Relaxed structures: Fm-3m Ag(100) on I4/mcm W2B(211)

8 cells of Ag(100) on 2 of W2B(211), with [010] along [11-3]; the film is strained by +0.4% and −0.8% in the plane and +0.2% along its normal. The learned potential PET-MAD placed the film on the substrate, for up to three pairs of terminations. DFT then relaxed up to 6 Å on each side of the interface, with the rest of the substrate held and the rest of the film rigid, and the same atoms of each slab alone.

The interface (Ag48B24W48), relaxed in r2SCAN+rVV10:
120
Lattice="3.6976 7.2473 0 -5.4687 7.2473 0 0 0 38.4" pbc="T T F"
B 0.942 3.391 7.192
B 0.056 10.638 7.192
W -1.242 6.94 7.417
W 3.341 6.94 7.417
W -1.359 3.904 7.53
W -2.245 11.151 7.53
B -0.114 2.01 7.612
B -0.999 9.258 7.612
W -3.366 8.649 7.666
W 1.217 8.649 7.666
W -3.578 5.61 7.871
W 1.005 5.61 7.871
B -2.519 7.131 9.323
B 2.064 7.131 9.323
W 0.876 3.412 9.487
W -0.01 10.659 9.487
W -4.766 7.669 9.696
W -0.183 7.668 9.696
W -1.306 5.152 9.754
W -2.192 12.4 9.754
W -1.438 2.178 10.045
W -2.324 9.425 10.045
B -3.567 5.696 10.226
B 1.016 5.696 10.226
B -0.362 3.785 11.47
B -1.248 11.033 11.47
W -2.463 7.218 11.612
W 2.12 7.218 11.612
W -2.604 4.214 11.933
W 1.979 4.214 11.933
W 0.79 1.816 11.981
W -0.096 9.064 11.981
W -0.188 6.051 12.331
W -1.073 13.299 12.331
B -1.502 2.155 12.507
B -2.387 9.402 12.507
B -3.62 7.693 13.606
B 0.963 7.693 13.606
W -0.351 3.796 13.781
W -1.236 11.043 13.781
W -0.433 0.794 14.13
W -1.322 8.038 14.123
W -2.546 5.636 14.184
W 2.05 5.64 14.193
W -3.532 9.869 14.526
W 1.049 9.866 14.53
B -0.193 6.046 14.655
B -1.103 13.284 14.678
B -1.546 4.177 15.887
B -2.428 11.426 15.914
W -3.695 7.659 16.023
W 0.9 7.658 16.039
W 0.78 4.671 16.346
W -0.368 2.19 16.436
W -1.239 9.447 16.41
W -0.104 11.924 16.355
W -1.396 6.453 16.609
W 3.177 6.445 16.672
B -3.505 9.96 16.837
B 1.072 9.964 16.848
W -1.55 4.266 18.219
B -4.967 7.902 18.236
B -0.38 7.904 18.26
W -2.429 11.471 18.277
W -2.624 8.45 18.424
W 1.926 8.477 18.501
W -3.713 6.005 18.582
W 0.822 5.968 18.601
W 0.731 2.917 18.795
W -0.165 10.177 18.827
B -1.4 6.497 18.852
B 3.152 6.464 18.954
Ag 0.116 0.678 20.789
Ag -1.192 3.245 20.879
Ag -1.136 12.319 20.921
Ag 1.521 4.495 20.965
Ag -1.966 6.182 20.979
Ag 0.876 7.293 21.082
Ag -2.792 9.162 21.06
Ag -0.133 9.799 21.448
Ag 0.75 2.581 23.019
Ag -0.117 5.303 23.035
Ag 2.659 6.229 23.037
Ag -3.799 7.107 22.991
Ag -2.832 4.481 23.11
Ag -1.086 7.925 23.155
Ag 1.815 8.913 23.17
Ag -2.003 10.804 23.195
Ag -0.101 0.769 25.139
Ag -1.023 3.504 25.134
Ag 1.684 4.417 25.141
Ag 0.826 7.109 25.141
Ag -2.877 8.926 25.126
Ag -0.095 9.836 25.109
Ag -0.998 12.579 25.147
Ag -1.947 6.206 25.166
Ag 0.792 2.592 27.201
Ag -2.867 4.403 27.201
Ag -0.113 5.309 27.201
Ag 2.641 6.215 27.201
Ag -3.772 7.121 27.201
Ag -1.018 8.027 27.201
Ag 1.736 8.933 27.201
Ag -1.923 10.745 27.201
Ag -0.135 0.778 29.253
Ag -1.04 3.496 29.253
Ag 1.714 4.402 29.253
Ag -1.945 6.214 29.253
Ag 0.809 7.12 29.253
Ag -2.85 8.932 29.253
Ag -0.096 9.838 29.253
Ag -1.001 12.555 29.253
Ag 0.788 2.592 31.266
Ag -2.871 4.404 31.266
Ag -0.117 5.309 31.266
Ag 2.637 6.215 31.266
Ag -3.776 7.121 31.266
Ag -1.022 8.027 31.266
Ag 1.732 8.933 31.266
Ag -1.927 10.745 31.266

The strained slab of Fm-3m Ag(100) alone (Ag48), relaxed in r2SCAN+rVV10:
48
Lattice="3.6976 7.2473 0 -5.4687 7.2473 0 0 0 24" pbc="T T F"
Ag -0.076 0.779 6.914
Ag -0.981 3.496 6.914
Ag 1.772 4.402 6.914
Ag -1.886 6.214 6.914
Ag 0.867 7.12 6.914
Ag -2.791 8.932 6.914
Ag -0.038 9.838 6.914
Ag -0.943 12.555 6.914
Ag 0.848 2.59 8.909
Ag -2.81 4.402 8.909
Ag -0.057 5.308 8.909
Ag 2.697 6.214 8.909
Ag -3.715 7.12 8.909
Ag -0.962 8.026 8.909
Ag 1.792 8.932 8.909
Ag -1.866 10.743 8.909
Ag -0.075 0.778 10.955
Ag -0.98 3.496 10.955
Ag 1.773 4.402 10.955
Ag -1.885 6.213 10.955
Ag 0.868 7.119 10.955
Ag -2.79 8.931 10.955
Ag -0.037 9.837 10.955
Ag -0.942 12.555 10.955
Ag 0.85 2.59 13.021
Ag -2.809 4.402 13.021
Ag -0.055 5.307 13.021
Ag 2.698 6.213 13.021
Ag -3.714 7.119 13.021
Ag -0.96 8.025 13.021
Ag 1.793 8.931 13.021
Ag -1.865 10.743 13.021
Ag -0.078 0.777 15.072
Ag -0.983 3.494 15.072
Ag 1.771 4.4 15.072
Ag -1.888 6.212 15.072
Ag 0.866 7.118 15.072
Ag -2.793 8.93 15.072
Ag -0.039 9.836 15.072
Ag -0.944 12.553 15.072
Ag 0.845 2.59 17.085
Ag -2.813 4.402 17.085
Ag -0.06 5.307 17.085
Ag 2.694 6.213 17.085
Ag -3.718 7.119 17.085
Ag -0.965 8.025 17.085
Ag 1.789 8.931 17.085
Ag -1.87 10.743 17.085
